Relaxed structures from a DFT study of an O vacancy near the interface of amorphous Al2O3 on amorphous InGa3Zn2O8

They can include metastable forms and reference structures, such as a clean host or a free molecule. Learned potentials proposed many of the starting structures, and made any amorphous part.

A reaction's end (Al52Ga30HIn10O157Zn20, charge +1), relaxed in HSE06:
270
Lattice="11 0 0 0 11 0 0 0 25.3497" pbc="T T T"
Ga 8.351 3.92 0.209
O 7.893 9.398 0.227
O 0.28 9.893 0.265
In 2.499 3.885 0.4
O 5.53 7.125 0.478
Zn 7.618 0.371 0.738
Zn 3.577 0.685 0.685
Ga 9.598 9.09 0.931
Ga 5.514 5.218 0.968
Ga 3.417 7.305 0.991
O 3.657 5.442 1.138
O 8.908 5.485 1.121
O 5.808 3.222 1.192
In 10.953 6.18 1.237
O 1.508 7.708 1.158
O 8.968 2.847 1.59
O 0.342 0.986 1.731
O 2.975 2.311 1.671
Zn 10.917 2.868 1.658
O 3.282 10.109 1.735
Zn 1.434 9.704 1.882
O 8.993 10.558 2.141
O 6.297 0.382 2.178
O 0.713 4.478 2.338
O 9.862 7.796 2.321
Ga 6.047 2.12 2.613
Zn 8.267 6.42 2.747
O 3.943 7.804 2.734
O 5.973 5.569 2.772
O 7.199 8.037 2.943
Ga 10.297 0.391 3.151
Zn 8.691 3.683 3.272
Ga 5.607 7.332 3.388
Ga 3.846 9.884 3.449
Ga 2.832 2.033 3.458
In 7.287 10.022 3.455
O 0.377 9.84 3.587
O 4.655 2.564 3.846
O 7.285 2.468 3.929
Zn 4.771 4.606 3.907
O 0.93 6.735 3.864
Ga 10.696 8.086 3.959
O 2.874 0.364 4.128
Ga 1.253 4.824 4.071
O 10.002 1.849 4.285
O 8.664 5.263 4.284
Zn 2.776 7.145 4.273
O 5.424 9.706 4.358
O 1.765 2.971 4.569
O 3.092 5.236 4.645
O 8.622 10.679 4.933
O 2.963 8.915 4.996
Zn 1.607 10.342 5.119
Ga 8.292 1.524 5.203
O 5.173 7.216 5.189
Ga 5.466 2.467 5.561
O 5.894 4.273 5.609
O 10.002 8.027 5.624
O 0.504 4.707 5.806
Zn 10.676 2.922 5.886
Ga 4.602 8.842 5.978
O 6.619 1.147 6.079
In 7.794 4.989 6.197
Zn 4.787 5.849 6.44
O 8.726 2.863 6.492
In 2.415 3.869 6.521
Zn 10.736 6.347 6.587
O 4.036 2.458 6.732
In 9.103 9.584 6.702
O 0.582 10.305 6.694
O 4.524 10.442 6.972
O 7.082 9.183 7.221
Ga 6.293 10.825 7.37
O 0.945 2.484 7.45
O 9.173 5.725 7.458
O 1.303 7.087 7.478
O 3.578 5.102 7.729
O 6.298 5.998 7.67
Zn 1.485 0.609 7.784
O 4.212 8.05 7.78
Ga 0.845 8.775 7.798
O 8.864 0.272 8.074
Ga 4.436 1.938 8.442
In 8.043 2.221 8.488
O 10.1 8.88 8.485
O 6.121 1.181 8.678
Zn 2.856 6.707 8.695
Ga 3.856 9.794 8.659
In 6.17 7.829 8.779
O 3.151 0.748 8.886
O 2.035 9.541 8.919
Ga 5.477 4.837 8.985
O 7.138 3.991 9.108
Ga 0.373 2.751 9.231
Zn 8.791 5.131 9.234
O 9.65 3.219 9.524
O 4.49 3.314 9.648
O 5.477 9.716 9.61
O 0.264 0.88 9.699
O 1.615 3.968 9.839
Ga 9.604 10.939 9.777
Ga 9.488 7.926 9.93
O 4.865 6.304 9.973
O 7.773 7.324 9.976
Zn 1.938 0.069 10.381
O 10.065 6.249 10.354
Zn 6.293 0.251 10.558
O 8.22 1.007 10.555
O 2.109 6.935 10.63
Ga 3.087 3.364 10.831
O 9.797 9.486 10.996
In 0.741 5.428 11.165
O 2.985 9.814 11.355
O 2.45 1.777 11.54
In 9.136 2.587 11.665
Zn 7.848 6.311 11.749
Ga 4.449 6.368 11.774
Ga 2.208 8.29 11.91
O 10.979 3.543 11.98
O 3.568 4.673 12.048
O 5.335 1.025 12.069
O 8.226 4.455 12.164
O 6.088 6.906 12.424
Zn 3.696 0.157 12.547
O 10.313 1.11 12.841
Ga 1.096 1.57 12.835
Ga 9.866 9.1 12.848
O 3.502 7.464 12.986
O 8.51 7.844 12.964
O 0.642 8.325 13.005
O 0.622 5.645 13.281
Ga 6.2 1.861 13.418
O 1.989 0.092 13.532
Ga 6.755 8.241 13.547
O 8.043 2.109 13.624
O 6.008 3.669 13.689
Al 0.06 4.055 13.692
Zn 4.134 4.144 13.78
Al 7.838 4.083 13.846
O 6.577 10.032 13.793
O 1.298 2.871 14.088
Al 0.718 7.05 14.28
O 9.733 10.028 14.43
Ga 9.463 0.948 14.586
O 9.563 4.028 14.614
O 7.524 5.597 14.811
Al 3.756 7.49 14.826
O 4.233 5.706 15.033
O 5.538 1.359 15.123
O 5.796 7.613 15.1
O 3.385 9.295 15.088
Al 2.029 10.478 15.155
O 2.11 6.773 15.267
O 10.354 7.281 15.335
Al 6.503 10.845 15.323
O 3.325 3.429 15.508
Al 5.905 5.789 15.633
Al 8.796 6.493 15.749
O 8.096 0.372 15.915
O 10.569 1.9 15.9
Al 1.477 2.511 15.858
Al 2.585 5.121 15.896
Al 9.981 8.997 15.928
O 0.705 9.657 16.047
O 2.323 0.958 16.054
O 0.891 4.275 16.149
O 8.304 8.22 16.093
Al 4.831 2.7 16.168
Al 9.895 3.569 16.405
O 5.868 4.125 16.49
O 5.773 9.812 16.526
Al 6.626 8.218 16.727
Al 4.105 9.363 16.718
O 9.062 5.182 16.948
O 8.177 2.874 16.956
O 4.114 7.656 17.011
O 6.758 6.377 17.177
Al 7.393 4.416 17.359
Al 8.077 1.215 17.475
O 2.722 5.312 17.635
O 2.962 10.195 17.649
O 4.397 1.946 17.661
O 1.633 2.519 17.821
Al 1.202 9.618 17.776
Al 2.77 1.022 17.92
O 10.28 9.109 18.126
O 10.398 3.455 18.233
Al 1.267 4.34 18.231
Al 2.958 6.985 18.154
O 1.495 7.959 18.243
O 6.64 0.64 18.334
O 9.454 0.803 18.506
O 6.93 8.545 18.454
O 0.989 0.186 18.618
Al 0.023 1.797 18.573
O 0.221 5.733 18.603
Al 7.349 6.844 18.913
Al 9.567 5.058 18.95
Al 10.846 7.438 18.954
O 7.593 4.777 19.086
O 9.088 6.863 19.084
Al 5.225 1.573 19.205
Al 6.482 10.086 19.343
Al 9.546 10.23 19.361
O 3.503 0.939 19.668
O 4.856 9.362 19.705
O 3.561 6.817 19.787
O 1.988 4.239 20.042
O 6.011 2.942 20.148
O 6.067 6.456 20.087
O 8.034 10.034 20.239
O 0.563 1.872 20.285
Al 1.081 0.124 20.495
Al 6.256 4.72 20.502
O 5.815 0.485 20.621
Al 5.006 7.826 20.64
O 2.235 9.729 20.638
O 9.859 4.711 20.68
O 0.27 7.505 20.68
Al 3.896 10.502 20.677
Al 3.013 5.495 20.797
O 10.528 10.307 20.788
Al 1.397 3.047 21.221
Al 6.654 1.839 21.471
O 4.462 4.686 21.481
Al 0.117 5.832 21.518
Al 1.817 8.125 21.539
O 6.316 8.509 21.738
O 1.873 6.237 21.913
O 3.706 8.095 21.927
Al 7.67 9.549 21.907
O 8.32 2.369 21.97
O 7.262 4.91 22.033
Al 8.958 4.225 22.143
O 2.767 2.431 22.242
O 1.095 0.366 22.294
O 0.498 3.982 22.384
O 4.015 10.911 22.499
Al 4.203 3.373 22.643
Al 10.708 10.164 22.599
O 9.174 9.059 22.727
O 7.197 0.107 22.848
O 5.687 2.433 22.841
O 9.851 6.037 22.765
Al 2.565 0.807 23.04
O 0.899 8.802 23.042
H 5.164 6.479 23.335
Al 6.691 5.802 23.439
Al 8.524 1.373 23.45
Al 9.333 7.483 23.544
Al 4.336 8.057 23.517
Al 5.484 10.886 23.534
O 10.018 0.486 23.876
O 9.315 3.778 23.934
O 7.638 7.15 24.034
Al 0.083 3.973 24.056
O 5.491 9.219 24.195
O 4.109 3.552 24.397
O 2.987 7.984 24.621
O 2.153 0.56 24.697
Al 5.753 2.627 24.758
O 6.65 4.614 24.782
Al 1.122 8.373 24.776
O 5.146 0.917 24.91
O 7.575 1.94 24.851
O 0.955 5.158 25.006
O 10.333 7.7 24.991
O 0.562 2.602 25.064
Al 6.683 8.243 25.1
Al 0.44 0.755 25.212

A reaction's end (Al52Ga30HIn10O157Zn20, charge +1), relaxed in HSE06:
270
Lattice="11 0 0 0 11 0 0 0 25.3497" pbc="T T T"
O 7.878 9.352 0.226
O 0.276 9.9 0.244
Ga 8.468 3.914 0.289
In 2.536 3.91 0.428
O 5.538 7.189 0.601
Zn 7.611 0.326 0.72
Zn 3.557 0.665 0.695
Ga 9.601 9.078 0.927
Ga 5.524 5.247 1.014
Ga 3.473 7.352 0.986
O 5.791 3.193 1.16
O 9.071 5.447 1.231
O 3.677 5.469 1.17
O 1.551 7.75 1.171
In 0.061 6.196 1.299
O 9.019 2.791 1.628
O 0.369 0.964 1.742
O 2.983 2.299 1.67
Zn 10.978 2.858 1.683
O 3.292 10.075 1.716
Zn 1.425 9.743 1.878
O 8.995 10.551 2.127
O 6.303 0.37 2.174
O 0.831 4.445 2.335
O 9.893 7.817 2.333
Ga 6.063 2.115 2.598
O 5.995 5.544 2.813
Zn 8.346 6.423 2.793
O 3.964 7.811 2.767
O 7.254 8.008 3.04
Ga 10.29 0.388 3.149
Zn 8.734 3.658 3.304
Ga 5.636 7.315 3.396
Ga 3.858 9.848 3.436
Ga 2.852 2.019 3.459
In 7.293 10.014 3.455
O 0.385 9.851 3.598
O 4.672 2.555 3.842
O 0.939 6.714 3.827
O 7.293 2.457 3.926
Zn 4.781 4.592 3.93
Ga 10.727 8.095 3.967
O 2.893 0.342 4.104
Ga 1.292 4.801 4.084
O 10.011 1.853 4.285
O 8.7 5.236 4.318
Zn 2.785 7.137 4.271
O 5.43 9.713 4.364
O 1.796 2.95 4.589
O 3.11 5.232 4.676
O 8.641 10.675 4.926
O 2.96 8.904 5.008
Zn 1.626 10.35 5.118
Ga 8.3 1.516 5.204
O 5.181 7.214 5.197
Ga 5.477 2.45 5.559
O 5.902 4.253 5.629
O 10.043 8.022 5.634
O 0.527 4.697 5.811
Zn 10.682 2.92 5.895
Ga 4.605 8.839 5.973
O 6.634 1.136 6.085
In 7.799 4.98 6.212
Zn 4.794 5.847 6.439
O 8.737 2.851 6.496
In 2.433 3.853 6.538
Zn 10.748 6.332 6.594
O 4.046 2.436 6.734
In 9.116 9.576 6.696
O 0.599 10.301 6.695
O 4.533 10.432 6.978
O 7.098 9.174 7.227
Ga 6.304 10.812 7.369
O 0.951 2.477 7.457
O 9.187 5.714 7.468
O 1.321 7.071 7.481
O 3.608 5.082 7.744
O 6.31 5.996 7.667
Zn 1.495 0.605 7.782
O 4.219 8.042 7.781
Ga 0.86 8.763 7.786
O 8.87 0.263 8.073
Ga 4.444 1.919 8.445
In 8.041 2.21 8.481
O 10.113 8.863 8.471
O 6.127 1.163 8.682
Zn 2.874 6.702 8.694
Ga 3.861 9.781 8.662
In 6.176 7.82 8.776
O 3.153 0.735 8.889
O 2.042 9.522 8.924
Ga 5.465 4.825 8.967
O 7.133 3.981 9.091
Ga 0.371 2.742 9.233
Zn 8.786 5.123 9.24
O 9.647 3.21 9.524
O 5.479 9.699 9.621
O 0.263 0.874 9.704
O 4.497 3.294 9.652
O 1.618 3.959 9.834
Ga 9.602 10.936 9.777
Ga 9.497 7.911 9.91
O 4.866 6.293 9.966
O 7.781 7.309 9.969
Zn 1.934 0.055 10.376
O 10.077 6.242 10.35
Zn 6.29 0.239 10.561
O 8.216 0.999 10.556
O 2.132 6.924 10.637
Ga 3.089 3.353 10.825
O 9.793 9.475 10.98
In 0.752 5.421 11.157
O 2.981 9.812 11.362
O 2.446 1.771 11.538
In 9.127 2.589 11.654
Zn 7.828 6.312 11.742
Ga 4.426 6.367 11.76
Ga 2.202 8.29 11.908
O 10.976 3.539 11.973
O 3.554 4.668 12.042
O 5.326 1.024 12.067
O 8.215 4.457 12.152
O 6.066 6.91 12.411
Zn 3.681 0.165 12.547
O 10.3 1.117 12.831
Ga 1.082 1.575 12.822
Ga 9.851 9.091 12.826
O 3.488 7.458 12.987
O 8.49 7.844 12.958
O 0.631 8.321 12.995
O 0.625 5.639 13.273
Ga 6.188 1.865 13.412
O 1.967 0.096 13.528
Ga 6.732 8.245 13.531
O 8.031 2.114 13.618
O 5.997 3.673 13.681
Al 0.052 4.053 13.684
Zn 4.122 4.143 13.774
Al 7.827 4.086 13.835
O 6.561 10.034 13.789
O 1.288 2.868 14.084
Al 0.709 7.046 14.267
O 9.719 10.033 14.4
Ga 9.449 0.956 14.571
O 9.552 4.036 14.6
O 7.508 5.601 14.799
Al 3.737 7.487 14.82
O 4.215 5.703 15.03
O 5.528 1.366 15.12
O 5.776 7.615 15.089
O 3.35 9.293 15.082
Al 1.998 10.48 15.149
O 2.091 6.77 15.269
O 10.336 7.287 15.309
Al 6.49 10.85 15.317
O 3.311 3.424 15.504
Al 5.889 5.79 15.621
Al 8.783 6.497 15.733
O 8.091 0.368 15.905
O 10.554 1.904 15.891
Al 1.458 2.504 15.854
Al 2.565 5.11 15.883
Al 9.96 9.003 15.885
O 2.306 0.952 16.058
O 0.866 4.272 16.139
O 8.292 8.228 16.082
O 0.67 9.671 16.051
Al 4.817 2.702 16.169
Al 9.889 3.583 16.395
O 5.856 4.128 16.484
O 5.747 9.815 16.512
Al 6.61 8.225 16.709
Al 4.078 9.367 16.703
O 8.171 2.88 16.937
O 9.049 5.192 16.933
O 4.091 7.66 17.007
O 6.743 6.388 17.161
Al 7.389 4.421 17.339
Al 8.076 1.223 17.459
O 2.695 5.304 17.623
O 4.382 1.946 17.663
O 2.946 10.188 17.66
O 1.617 2.526 17.816
Al 1.171 9.625 17.784
Al 2.755 1.021 17.922
Al 2.907 6.981 18.113
O 10.382 3.467 18.233
Al 1.236 4.345 18.229
O 1.46 7.957 18.219
O 10.273 9.12 18.165
O 6.632 0.641 18.304
O 6.911 8.555 18.437
O 9.443 0.822 18.508
O 0.97 0.203 18.618
Al 0.012 1.814 18.578
O 0.193 5.742 18.603
Al 7.327 6.852 18.894
Al 9.548 5.061 18.978
Al 10.82 7.445 18.966
O 7.573 4.784 19.066
O 9.06 6.866 19.097
Al 5.217 1.564 19.204
Al 6.494 10.109 19.322
Al 9.551 10.256 19.369
O 3.505 0.921 19.668
O 3.497 6.825 19.757
O 4.902 9.364 19.769
O 1.947 4.255 20.034
O 5.987 6.438 20.022
O 6.009 2.932 20.133
O 8.033 10.038 20.23
O 0.562 1.895 20.289
Al 1.065 0.15 20.496
Al 6.228 4.696 20.46
O 5.846 0.489 20.605
Al 4.888 7.779 20.554
O 2.191 9.738 20.596
O 9.843 4.719 20.709
O 0.263 7.503 20.687
Al 3.853 10.477 20.691
Al 2.988 5.488 20.781
O 10.506 10.35 20.815
Al 1.399 3.062 21.237
O 4.44 4.662 21.408
Al 6.642 1.849 21.475
Al 0.134 5.823 21.533
Al 1.806 8.152 21.537
O 6.62 8.235 21.673
O 7.229 5.098 21.948
O 1.898 6.274 21.915
O 3.708 8.217 21.878
Al 7.759 9.558 21.904
O 8.273 2.431 21.999
Al 8.88 4.365 22.192
O 1.117 0.393 22.289
O 2.782 2.477 22.263
O 0.548 4.037 22.4
O 4.012 10.957 22.467
Al 6.527 6.664 22.603
Al 10.732 10.194 22.623
Al 4.229 3.428 22.663
O 7.19 0.075 22.829
O 9.85 6.051 22.766
O 9.221 9.067 22.762
O 5.689 2.445 22.854
Al 2.58 0.849 23.043
O 0.915 8.825 23.043
Al 8.518 1.408 23.449
Al 4.352 7.81 23.459
Al 5.456 10.832 23.517
Al 9.362 7.486 23.582
O 10.016 0.513 23.863
O 9.324 3.807 23.954
O 7.641 7.123 23.997
Al 0.102 3.986 24.065
O 5.484 9.16 24.078
O 4.159 3.562 24.424
H 7.197 5.61 24.639
O 2.994 7.928 24.59
O 2.151 0.577 24.692
Al 5.723 2.528 24.771
Al 1.158 8.374 24.774
O 5.125 0.847 24.903
O 7.558 1.92 24.857
O 6.856 4.784 25.05
O 0.99 5.159 25.021
O 10.368 7.686 25.011
O 0.548 2.604 25.072
Al 6.641 8.222 25.055
Al 0.439 0.764 25.213
